Relaxed structures: amorphous SiO2/HfO2 with an oxide layer of 75% Ti and 25% Cs

Each slab has the added oxide between SiO2 below and HfO2 above. Learned potentials melted, quenched and relaxed it. DFT then relaxed only its middle, for up to 12 steps.

A slab (Cs2Hf24O109Si24Ti6), relaxed in r2SCAN:
165
Lattice="10.5 0 0 0 10.5 0 0 0 29" pbc="T T F"
O 6.674 5.241 5.072
O 9.338 4.465 5.213
O 5.724 2.921 5.316
O 8.583 6.984 5.301
O 5.652 0.36 5.446
O 3.814 4.537 5.527
O 0.122 8.522 5.544
O 7.84 9.416 5.54
O 0.932 2.723 5.588
Si 8.158 5.497 5.702
O 5.369 8.294 5.692
O 1.144 0.239 5.787
Si 5.435 4.437 5.771
O 3.397 1.702 5.879
O 3.029 6.829 5.908
Si 9.041 8.372 5.958
Si 5.002 1.686 6.062
Si 6.322 9.556 6.106
Si 0.051 3.935 6.166
Si 1.845 1.586 6.289
O 1.177 5.092 6.388
O 2.973 9.179 6.433
Si 1.333 9.261 6.39
Si 2.759 5.348 6.49
Si 4.019 7.942 6.524
O 5.596 4.886 7.333
O 8.157 5.403 7.329
O 5.412 1.902 7.607
O 9.838 3.473 7.561
O 8.956 8.503 7.58
O 6.14 9.698 7.724
O 1.737 1.59 7.909
O 0.969 8.95 7.947
O 4.577 7.365 7.96
O 3.217 5.222 8.072
Si 8.679 4.283 8.379
Si 4.744 5.787 8.386
O 9.903 0.354 8.642
Si 9.995 9.21 8.592
O 7.448 3.324 8.838
Si 6.187 2.256 8.965
Si 0.826 1.176 9.19
Si 6.117 10.035 9.293
O 6.933 0.928 9.505
O 9.487 4.824 9.699
O 4.598 10.295 9.838
O 4.818 2.399 9.927
O 5.12 5.806 9.939
O 2.202 0.74 10.027
O 9.793 8.418 9.953
O 0.068 2.143 10.236
O 6.813 8.889 10.159
Si 3.779 1.103 10.349
Si 10.267 4.878 11.171
O 3.205 7.378 11.23
Si 4.608 6.545 11.324
O 1.374 4.85 11.486
Si 9.833 7.927 11.486
O 9.776 6.327 11.715
Si 10.115 2.042 11.822
Si 6.862 8.624 11.771
O 3.681 1.381 11.939
O 5.902 7.302 11.936
O 0.759 8.551 11.972
O 9.669 3.624 12.065
O 8.895 1.076 12.201
O 8.43 8.393 12.162
O 4.251 5.303 12.306
Si 2.243 8.051 12.428
Cs 6.528 3.454 12.49
O 0.979 1.586 12.605
O 6.345 9.827 12.698
Si 2.527 1.767 13.025
Ti 2.586 5.039 12.98
O 3.154 9.155 13.093
O 2.705 3.318 13.42
O 1.838 6.807 13.453
Ti 7.882 0.428 13.767
O 3.019 0.948 14.317
Hf 4.57 9.85 14.395
O 8.33 1.975 14.698
O 8.698 9.724 14.709
O 6.207 0.566 14.797
O 5.086 7.995 14.836
O 3.114 5.378 14.95
O 5.49 3.191 15.305
Ti 1.101 6.55 15.339
O 10.499 7.863 15.375
O 0.137 4.922 15.458
O 0.272 1.239 15.677
Cs 7.856 6.47 15.774
Ti 4.145 4.104 15.992
Hf 9.904 3.074 16.051
Ti 4.159 7.026 16.05
O 3.526 9.78 16.129
Hf 2.198 0.881 16.217
Hf 6.827 1.942 16.259
O 5.211 5.651 16.319
O 2.638 2.901 16.366
Hf 9.745 9.739 16.451
O 2.305 7.25 16.602
O 8.141 3.442 16.828
O 1.117 9.843 17.092
O 8.416 0.624 17.385
O 5.453 1.169 17.429
O 0.3 3.077 17.817
O 4.495 7.852 17.75
O 9.285 8.308 17.761
O 4.199 4.063 17.928
Hf 2.669 8.933 18.075
O 2.803 0.94 18.231
Hf 2.484 3.058 18.449
O 1.218 8.095 19.13
O 6.527 5.927 19.193
Hf 4.854 0.828 19.278
Hf 8.015 0.793 19.379
O 1.563 4.457 19.446
Ti 9.974 7.975 19.437
O 6.43 2.408 19.504
Hf 10.155 4.239 19.488
Hf 5.471 4.256 19.542
Hf 5.362 7.498 19.536
O 6.446 10.064 19.466
O 9.438 6.13 19.781
O 3.849 9.434 19.752
O 3.838 2.629 19.958
O 9.1 2.561 19.958
O 4.113 6.064 19.978
O 9.123 9.636 19.977
O 5.132 0.814 21.59
O 10.384 0.822 21.595
O 5.126 4.317 21.585
O 10.378 4.331 21.592
O 5.134 7.812 21.593
O 10.386 7.836 21.602
O 2.603 0.82 21.787
O 7.853 0.821 21.791
O 2.597 4.32 21.778
O 7.85 4.326 21.785
O 2.604 7.823 21.79
O 7.856 7.825 21.797
Hf 3.713 2.571 22.067
Hf 8.963 2.575 22.072
Hf 3.717 6.069 22.069
Hf 8.968 6.075 22.081
Hf 3.719 9.571 22.074
Hf 8.972 9.575 22.086
Hf 1.13 0.824 23.18
Hf 6.379 0.818 23.178
Hf 1.129 4.324 23.175
Hf 6.375 4.319 23.174
Hf 1.135 7.825 23.185
Hf 6.38 7.818 23.182
O 5.078 2.57 23.544
O 10.329 2.583 23.546
O 5.082 6.063 23.547
O 2.273 2.574 23.597
O 7.52 2.571 23.597
O 2.279 6.069 23.596
O 7.525 6.068 23.606
O 10.337 6.079 23.555
O 2.279 9.575 23.602
O 5.083 9.567 23.551
O 7.525 9.572 23.608
O 10.335 9.583 23.566

A slab (Cs2Hf24O109Si24Ti6), relaxed in r2SCAN:
165
Lattice="10.5 0 0 0 10.5 0 0 0 29" pbc="T T F"
O 9.456 5.36 5.159
O 6.75 5.894 5.181
O 4.896 7.964 5.155
O 4.37 0.25 5.456
O 1.628 4.806 5.542
O 0.571 7.324 5.455
O 4.18 5.397 5.613
O 2.514 9.02 5.557
Si 5.356 6.507 5.774
O 6.089 2.103 5.922
O 3.513 2.834 5.9
Si 0.357 5.767 5.894
Si 4.083 9.208 5.879
O 0.042 10.028 5.909
Si 8.049 5.33 5.986
Si 1.043 8.726 6.116
Si 3.06 4.377 6.214
Si 4.574 1.642 6.273
O 7.927 3.803 6.494
O 8.487 1.21 6.691
Si 7.349 2.369 6.903
Si 9.803 0.37 7.113
O 8.207 6.273 7.306
O 5.62 6.753 7.357
O 0.142 5.611 7.515
O 4.476 9.098 7.46
O 1.114 8.47 7.708
O 0.369 1.413 7.818
O 2.906 4.525 7.837
O 4.504 1.344 7.878
O 9.441 9.755 8.242
Si 4.758 7.742 8.294
O 6.78 2.412 8.439
Si 9.351 6.058 8.42
O 3.315 7.041 8.46
Si 0.017 8.71 8.866
Si 5.497 1.663 9.086
Si 2.842 5.605 9.052
O 9.599 7.441 9.222
Si 0.496 1.78 9.412
O 0.846 3.335 9.357
O 9.327 4.994 9.647
O 5.515 8.136 9.661
O 1.403 5.793 9.784
O 5.755 0.295 9.871
O 1.827 1.046 9.946
O 4.853 2.8 9.976
Si 0.348 4.611 10.166
O 0.812 9.176 10.227
O 3.807 5.124 10.271
O 3.464 9.51 10.35
O 9.729 1.515 10.421
Si 5.083 9.477 10.535
Si 2.051 10.162 10.734
Si 4.468 3.886 11.049
O 0.376 4.33 11.717
O 7.753 0.257 11.902
Si 9.05 1.174 11.91
O 5.666 4.433 12.047
O 5.548 9.279 12.034
Cs 7.302 6.767 12.123
O 3.785 3.039 12.287
O 2.1 10.483 12.322
O 10.195 0.433 12.802
O 8.649 2.519 12.761
Si 0.993 4.041 13.197
Si 5.063 3.434 13.275
Cs 0.511 7.637 13.318
Si 1.158 0.83 13.382
O 1.305 2.453 13.374
O 2.256 5.04 13.405
Ti 6.535 10.236 13.357
O 6.1 2.211 13.455
Si 7.647 2.418 14.068
O 10.324 4.631 14.113
O 4.359 7.198 14.236
O 7.403 8.961 14.158
O 4.694 4.188 14.622
Ti 3.517 5.637 14.645
O 5.079 10.197 14.572
O 1.421 0.214 14.845
O 7.74 0.947 14.775
O 7.708 3.805 14.867
Ti 4.753 8.621 15.396
O 9.806 8.983 15.493
Ti 9.283 4.65 15.595
Hf 8.002 9.739 16.084
O 2.754 5.932 16.156
O 9.63 6.3 16.217
Ti 0.567 9.941 16.326
O 6.239 8.281 16.449
O 9.918 3.326 16.512
O 3.445 8.598 16.601
O 9.616 0.448 16.858
O 0.923 8.501 17.633
O 7.306 0.293 17.778
O 8.305 8.423 17.821
O 1.373 0.589 17.91
Hf 2.794 7.097 17.891
O 1.417 3.118 18.041
O 4.763 3.154 18.01
O 8.013 5.738 18.04
O 4.722 6.249 18.013
O 4.649 0.67 18.098
Hf 10.11 2.096 18.071
O 1.117 5.972 18.131
Hf 9.856 7.013 18.148
O 7.994 2.73 18.218
Hf 6.544 7.13 18.179
Hf 3.055 2.011 18.466
Ti 6.312 1.958 18.534
O 2.959 8.678 19.333
Hf 8.151 9.845 19.416
Hf 1.227 4.548 19.537
Hf 4.684 4.668 19.496
O 6.265 8.66 19.46
Hf 1.105 9.737 19.458
O 9.967 3.428 19.65
Hf 8.126 4.386 19.56
Hf 4.606 9.852 19.557
O 9.914 8.637 19.681
O 9.819 0.676 19.767
O 3.023 3.421 19.896
O 6.325 3.365 19.886
O 2.94 5.947 19.882
O 9.81 5.911 19.932
O 2.878 0.679 20.014
O 6.41 0.72 20.019
O 6.392 5.925 19.973
O 1.135 4.801 21.613
O 4.642 4.802 21.616
O 8.136 4.798 21.617
O 8.136 10.049 21.618
O 1.135 10.051 21.613
O 4.645 10.051 21.615
O 1.134 2.074 21.806
O 4.637 2.076 21.808
O 8.134 2.074 21.814
O 1.137 7.325 21.805
O 4.639 7.326 21.809
O 8.137 7.324 21.811
Hf 2.887 0.962 22.097
Hf 6.385 0.958 22.102
Hf 9.884 0.959 22.1
Hf 2.887 6.211 22.097
Hf 6.388 6.209 22.101
Hf 9.886 6.21 22.099
Hf 1.136 3.545 23.195
Hf 4.637 3.545 23.198
Hf 8.135 3.545 23.201
Hf 1.138 8.795 23.196
Hf 4.64 8.795 23.198
Hf 8.138 8.794 23.2
O 2.884 2.397 23.621
O 6.383 2.395 23.628
O 9.887 2.397 23.625
O 2.885 4.838 23.567
O 6.386 4.835 23.574
O 9.885 4.837 23.572
O 2.887 7.648 23.623
O 6.388 7.644 23.627
O 9.889 7.647 23.623
O 2.888 10.088 23.566
O 6.387 10.085 23.576
O 9.887 10.087 23.573

A slab (Cs2Hf24O109Si24Ti6), relaxed in r2SCAN:
165
Lattice="10.5 0 0 0 10.5 0 0 0 29" pbc="T T F"
O 3.771 7.743 5.153
O 9.585 5.311 5.257
O 9.933 0.17 5.431
O 9.465 2.635 5.38
O 1.26 6.575 5.43
O 5.697 9.625 5.434
O 1.648 9.165 5.531
O 7.476 1.032 5.794
Si 2.315 7.725 5.85
O 9.752 8.157 5.81
O 6.062 6.858 5.925
Si 5.131 8.196 5.94
Si 10.224 6.617 5.995
Si 9.016 1.282 6.148
O 4.958 1.707 6.131
Si 0.182 9.459 6.147
Si 9.757 3.975 6.185
Si 6.038 0.501 6.257
O 5.662 4.224 6.499
O 0.708 3.971 6.902
Si 4.71 3.021 7.069
O 3.136 3.356 7.097
Si 5.891 5.716 7.099
O 8.655 4.036 7.374
O 2.402 7.455 7.46
O 4.741 8.423 7.511
O 9.818 6.382 7.566
O 0.458 9.829 7.723
O 6.136 0.165 7.816
O 9.345 1.273 7.768
Si 1.774 3.389 7.967
O 4.539 5.926 7.99
O 7.151 5.95 8.088
Si 8.667 5.42 8.207
Si 3.788 7.325 8.267
O 1.317 1.88 8.398
Si 0.189 0.711 8.557
O 5.104 2.772 8.613
O 1.843 4.323 9.259
Si 6.064 10.296 9.363
O 9.114 5.33 9.763
O 3.47 7.504 9.823
O 6.532 8.774 9.781
O 4.547 0.117 9.893
O 0.046 0.343 10.125
Si 4.965 3.355 10.124
O 7.143 0.616 10.256
O 5.223 4.952 10.321
O 3.502 2.981 10.712
Si 2.022 3.681 10.746
O 0.878 2.589 11.047
O 6.134 2.858 11.116
Si 8.802 5.873 11.236
O 8.501 7.543 11.227
Si 6.966 8.213 11.23
Si 3.029 7.787 11.35
Si 3.89 0.083 11.398
Si 0.803 1.026 11.417
O 1.421 8.117 11.435
O 2.357 0.549 11.485
O 5.968 7.026 11.587
Si 6.001 5.412 11.667
O 1.815 4.796 11.822
O 7.569 5.04 11.802
Ti 6.646 1.302 11.855
O 3.878 9.046 11.864
O 9.997 5.917 12.315
O 4.913 0.859 12.388
O 3.401 6.623 12.375
O 6.842 9.29 12.458
Ti 0.045 7.771 12.564
O 0.082 0.769 12.817
O 7.965 1.432 13.049
O 5.301 4.975 13.048
Si 4.018 5.805 13.625
Hf 1.139 5.012 13.665
O 9.877 8.977 13.674
O 1.034 7.06 13.959
Ti 9.172 0.493 14.081
O 0.122 3.448 14.076
Si 6.474 9.131 14.089
O 3.025 4.687 14.206
O 4.979 9.437 14.553
O 6.986 7.725 14.734
O 4.404 6.807 14.794
O 7.564 10.085 14.846
Cs 3.042 1.445 14.887
O 9.419 1.593 15.462
Hf 0.53 8.251 15.587
O 2.394 8.997 15.626
O 9.377 7.073 15.826
Ti 4.04 8.316 15.831
Ti 10.349 3.438 15.88
Cs 6.112 4.654 16.067
O 1.083 4.949 16.052
Ti 8.097 8.364 16.107
O 9.767 9.674 16.108
O 8.961 4.372 16.378
O 0.394 2.216 17.329
O 3.64 6.99 17.325
O 4.869 9.17 17.253
Hf 9.322 0.757 17.526
O 4.479 1.548 17.484
O 7.576 7.129 17.46
O 0.753 7.412 17.494
O 7.505 1.728 17.657
Hf 9.341 5.924 17.749
O 7.707 9.633 17.654
Hf 2.12 5.73 17.826
Hf 5.946 0.322 18.023
O 2.69 3.918 18.35
O 0.382 4.924 18.703
O 8.229 4.775 18.849
O 10.195 10.005 18.771
O 5.632 3.948 18.863
Hf 4.13 2.688 19.078
Hf 4.134 8.157 19.071
O 2.562 9.347 19.146
Hf 0.788 2.976 19.176
Hf 7.396 3.1 19.224
Hf 7.371 8.13 19.231
Hf 0.804 8.514 19.274
O 9.417 2.01 19.497
O 9.334 7.262 19.524
O 5.805 9.46 19.512
O 2.386 6.778 19.619
O 5.868 1.534 19.708
O 2.309 1.781 19.714
O 5.835 6.939 19.654
O 0.601 2.87 21.303
O 4.106 2.869 21.297
O 7.605 2.87 21.3
O 0.606 8.12 21.314
O 4.108 8.121 21.314
O 7.609 8.124 21.315
O 0.605 0.343 21.501
O 4.106 0.341 21.5
O 7.605 0.342 21.508
O 0.607 5.595 21.501
O 4.107 5.595 21.497
O 7.606 5.597 21.502
Hf 2.356 1.459 21.784
Hf 5.855 1.457 21.785
Hf 9.355 1.46 21.789
Hf 2.357 6.712 21.794
Hf 5.856 6.712 21.794
Hf 9.357 6.713 21.796
Hf 0.605 4.123 22.887
Hf 4.106 4.122 22.882
Hf 7.604 4.121 22.886
Hf 0.605 9.377 22.896
Hf 4.105 9.376 22.897
Hf 7.606 9.374 22.9
O 2.355 0.026 23.318
O 5.852 0.023 23.321
O 9.356 0.025 23.322
O 2.357 2.83 23.253
O 5.854 2.828 23.254
O 9.352 2.83 23.261
O 2.357 5.27 23.315
O 5.853 5.269 23.315
O 9.355 5.27 23.315
O 2.356 8.082 23.267
O 5.857 8.08 23.269
O 9.358 8.082 23.271

A slab (Cs2Hf24O109Si24Ti6), relaxed in r2SCAN:
165
Lattice="10.5 0 0 0 10.5 0 0 0 29" pbc="T T F"
O 0.125 0.099 5.06
O 0.422 7.996 5.117
O 2.744 9.601 5.266
O 8.546 9.056 5.363
O 8.246 1.367 5.484
Si 1.164 9.407 5.525
O 8.871 6.288 5.627
O 7.656 3.997 5.668
Si 9.131 0.048 5.766
Si 9.46 7.758 5.847
O 4.395 0.877 6.216
O 6.388 6.367 6.204
O 4.925 8.612 6.281
Si 7.702 5.45 6.403
Si 7.792 2.586 6.474
Si 3.871 9.848 6.451
O 3.899 6.18 6.924
O 3.931 3.467 7.028
Si 5.206 7.167 6.964
O 6.352 2.299 7.127
O 1.158 9.436 7.137
Si 4.771 2.083 7.26
O 9.299 10.493 7.396
O 9.624 7.905 7.483
O 8.867 2.793 7.685
Si 3.706 4.853 7.859
Si 10.282 9.322 7.943
O 7.91 5.144 8.008
O 3.472 9.816 8.039
O 5.641 7.363 8.529
O 2.251 5.004 8.558
O 4.45 1.598 8.773
Si 8.786 3.986 8.796
O 4.823 4.921 8.992
O 10.255 4.591 9.093
Si 4.056 0.159 9.349
O 0.828 7.032 9.376
Si 1.05 5.446 9.507
O 0.052 9.437 9.541
O 5.224 9.622 9.744
Si 5.228 6.279 9.775
O 8.23 3.433 10.166
Si 0.549 8.186 10.464
O 3.964 6.929 10.592
O 3.419 0.742 10.783
O 6.132 5.545 10.944
O 4.879 3.069 11.13
O 1.395 5.305 11.088
Si 5.846 9.336 11.19
O 7.059 8.229 11.253
O 1.939 8.507 11.273
O 9.802 7.773 11.435
O 6.529 0.242 11.535
O 2.076 2.87 11.457
Si 3.569 2.182 11.616
Si 8.66 3.17 11.708
Si 3.344 7.816 11.823
O 8.795 1.581 11.94
Si 5.85 4.199 11.864
O 10.1 3.764 12.139
Si 1.208 4.086 12.134
O 4.584 8.875 12.139
Si 8.416 8.162 12.2
O 7.319 3.714 12.432
Si 7.752 0.52 12.546
O 8.639 9.676 12.758
O 3.686 2.083 13.242
O 5.062 4.487 13.233
O 2.989 7.148 13.243
O 8.162 7.192 13.459
O 1.743 4.48 13.611
Cs 1.001 0.546 13.871
O 6.973 0.926 13.859
Ti 4.16 3.462 14.477
Ti 2.441 6.002 14.654
O 9.067 2.189 14.817
O 3.856 5.167 15.231
O 9.665 5.246 15.156
Ti 8.84 6.842 15.156
Cs 5.262 8.363 15.235
O 5.426 2.408 15.38
Ti 7.31 1.709 15.462
O 9.964 8.272 15.585
Ti 9.46 3.557 15.906
O 3.056 2.889 16.126
O 2.045 6.772 16.192
O 7.623 6.862 16.421
O 3.593 0.005 16.508
O 7.225 0.243 16.451
O 7.723 3.277 16.573
Ti 4.257 1.621 16.713
O 0.696 10.413 16.749
O 0.399 2.985 16.781
Si 10.307 9.087 16.922
O 5.664 1.75 18.038
Hf 1.945 3.491 17.961
O 0.813 8.336 18.019
O 9.016 9.098 17.968
O 0.814 5.199 18.149
O 3.335 5.026 18.182
O 6.077 5.02 18.228
O 3.413 8.462 18.247
Hf 2.269 10.146 18.154
O 2.993 1.635 18.338
O 6.325 8.532 18.276
O 8.621 5.019 18.374
Hf 2.139 6.722 18.394
O 8.447 1.589 18.478
Hf 7.237 6.658 18.465
Hf 7.289 10.354 18.463
Hf 7.299 3.38 18.629
O 0.605 3.115 19.55
O 0.626 10.436 19.553
Hf 10.064 5.043 19.74
Hf 9.888 1.532 19.842
Hf 4.531 1.635 19.822
Hf 4.651 5.022 19.762
Hf 4.793 8.559 19.759
Hf 10.036 8.572 19.813
O 5.82 10.425 19.884
O 5.827 6.775 19.994
O 0.651 6.852 20.004
O 8.588 7.011 20.045
O 5.854 3.266 20.072
O 3.312 10.284 20.132
O 3.317 3.354 20.232
O 3.325 6.767 20.178
O 8.587 10.212 20.246
O 8.633 3.359 20.283
O 4.472 1.571 21.874
O 9.724 1.573 21.886
O 4.472 5.078 21.879
O 9.723 5.075 21.887
O 4.471 8.571 21.876
O 9.724 8.569 21.886
O 1.945 1.571 22.072
O 7.196 1.572 22.076
O 1.942 5.075 22.066
O 7.197 5.073 22.076
O 1.942 8.569 22.072
O 7.196 8.573 22.078
Hf 3.061 3.324 22.354
Hf 8.314 3.322 22.366
Hf 3.062 6.822 22.358
Hf 8.314 6.824 22.37
Hf 3.06 10.32 22.356
Hf 8.312 10.323 22.368
Hf 0.479 1.571 23.467
Hf 5.722 1.571 23.46
Hf 0.48 5.072 23.467
Hf 5.726 5.073 23.463
Hf 0.477 8.57 23.47
Hf 5.721 8.572 23.464
O 4.429 3.323 23.828
O 9.684 3.322 23.84
O 4.428 6.831 23.837
O 9.681 6.828 23.846
O 4.429 10.324 23.829
O 9.685 10.324 23.839
O 1.627 3.325 23.883
O 6.87 3.322 23.887
O 1.626 6.817 23.89
O 6.87 6.821 23.892
O 1.627 10.319 23.889
O 6.871 10.323 23.892

A slab (Cs2Hf24O109Si24Ti6), relaxed in r2SCAN:
165
Lattice="10.5 0 0 0 10.5 0 0 0 29" pbc="T T F"
O 7.008 1.477 5.094
O 7.602 4.289 5.127
O 7.91 9.407 5.18
O 3.692 1.853 5.295
O 3.615 4.779 5.395
O 8.846 6.849 5.353
O 2.352 7.379 5.47
O 5.194 10.15 5.498
O 0.074 8.82 5.703
Si 6.789 10.482 5.739
O 2.514 9.981 5.796
Si 7.038 2.917 5.864
Si 9.007 8.393 5.905
Si 3.836 0.393 6.048
Si 3.943 3.288 6.049
Si 7.943 5.652 6
Si 2.973 6.073 6.217
Si 1.629 8.667 6.191
O 6.534 6.389 6.312
O 5.534 3.272 6.405
O 8.116 2.613 7.03
O 1.665 5.462 6.969
O 4.109 6.675 7.223
O 2.869 3.189 7.279
O 8.678 5.124 7.364
O 6.96 10.434 7.359
O 8.649 8.45 7.504
O 0.127 3.354 7.582
Si 5.672 6.67 7.643
O 3.984 0.674 7.654
Si 1.584 4.051 7.747
O 1.655 8.47 7.817
Si 9.042 3.619 7.878
O 6.181 8.06 8.339
Si 7.398 9.168 8.28
O 5.913 5.393 8.611
Si 3.792 0.647 9.245
O 1.727 4.402 9.301
O 8.664 3.53 9.434
Si 1.808 8.825 9.364
O 2.465 10.289 9.564
O 7.888 9.474 9.767
O 3.719 2.114 9.944
O 0.35 8.927 10.041
O 5.027 10.387 10.012
O 2.651 7.663 10.105
Si 5.922 5.324 10.257
O 8.472 1.327 10.514
O 10.006 5.536 10.509
Si 0.841 4.614 10.625
O 5.622 3.801 10.748
Si 9.086 2.791 10.822
O 7.332 5.951 10.833
O 4.6 6.118 10.787
O 0.218 3.119 10.982
Si 8.106 10.378 11.082
Si 3.117 6.58 11.224
Si 4.451 2.788 11.251
O 1.938 5.478 11.485
Si 8.838 6.131 11.493
Si 5.211 0.01 11.625
Si 10.422 8.865 11.588
O 9.37 7.652 11.748
O 6.757 10.105 11.99
O 9.414 10.065 12.001
O 5.186 1.572 12.051
O 8.423 3.211 12.217
O 3.405 3.393 12.318
O 3.989 9.767 12.387
O 1.265 8.968 12.517
O 3.271 7.302 12.665
O 8.89 5.582 12.989
Si 2.827 8.805 13.056
O 0.642 4.127 13.613
Ti 9.32 3.883 13.739
Ti 2.285 3.439 13.821
O 1.931 1.831 14.487
O 9.477 2.077 14.501
O 2.847 9.004 14.641
Cs 6.528 1.372 14.89
Cs 9.28 7.919 14.953
O 2.968 4.374 15.268
O 8.561 4.546 15.284
Ti 0.364 1.63 15.534
O 0.199 0.015 16.355
Hf 3.512 8.741 16.483
O 6.721 6.375 16.578
O 1.246 6.499 16.583
O 3.962 6.777 16.56
O 5.143 9.818 16.635
O 0.436 3.017 16.726
Ti 2.704 5.36 16.714
Ti 7.661 4.882 16.775
O 6.471 3.53 16.854
O 2.051 8.917 17.859
O 4.098 4.782 18.125
O 9.218 5.124 18.058
Hf 5.461 6.598 18.163
O 6.932 1.254 18.267
O 1.749 1.371 18.251
O 1.536 4.703 18.313
Hf 0.3 6.464 18.336
O 9.854 8.321 18.296
Hf 0.478 10.171 18.372
O 4.459 1.376 18.452
O 9.758 1.407 18.453
Ti 0.604 2.819 18.548
O 4.389 8.364 18.475
Hf 5.745 2.99 18.639
Hf 5.691 10.106 18.63
O 6.86 8.027 18.742
O 6.656 5.12 18.937
O 1.759 6.747 19.747
Hf 8.304 1.296 19.814
Hf 8.455 8.453 19.842
Hf 3.028 1.341 19.866
Hf 8.367 4.709 19.91
Hf 2.99 4.829 19.865
Hf 2.962 8.419 19.866
O 1.882 3.049 20.072
O 7.189 2.994 20.085
O 1.843 10.11 20.075
O 7.204 10.092 20.088
O 9.743 3.223 20.193
O 9.702 10.084 20.24
O 4.404 3.217 20.3
O 4.349 6.518 20.255
O 9.393 6.558 20.268
O 4.417 10.109 20.315
O 8.497 1.349 21.965
O 3.247 1.366 21.965
O 8.497 4.85 21.959
O 3.248 4.86 21.958
O 3.247 8.368 21.962
O 8.497 8.352 21.963
O 0.526 1.359 22.16
O 5.776 1.357 22.158
O 0.526 4.857 22.16
O 5.776 4.857 22.154
O 0.524 8.362 22.162
O 5.776 8.36 22.156
Hf 4.661 3.107 22.444
Hf 9.912 3.106 22.446
Hf 4.664 6.609 22.44
Hf 9.914 6.606 22.445
Hf 4.66 10.109 22.447
Hf 9.91 10.109 22.449
Hf 7.246 1.352 23.549
Hf 2.002 4.859 23.547
Hf 7.249 4.852 23.544
Hf 1.999 8.362 23.549
Hf 7.247 8.352 23.547
Hf 1.997 1.362 23.552
O 3.295 3.115 23.92
O 8.541 3.1 23.917
O 3.297 6.612 23.913
O 8.546 6.596 23.918
O 3.292 10.113 23.922
O 8.541 10.097 23.923
O 0.851 3.111 23.977
O 6.1 3.105 23.971
O 0.857 6.611 23.971
O 6.104 6.605 23.968
O 0.85 10.114 23.978
O 6.099 10.105 23.975
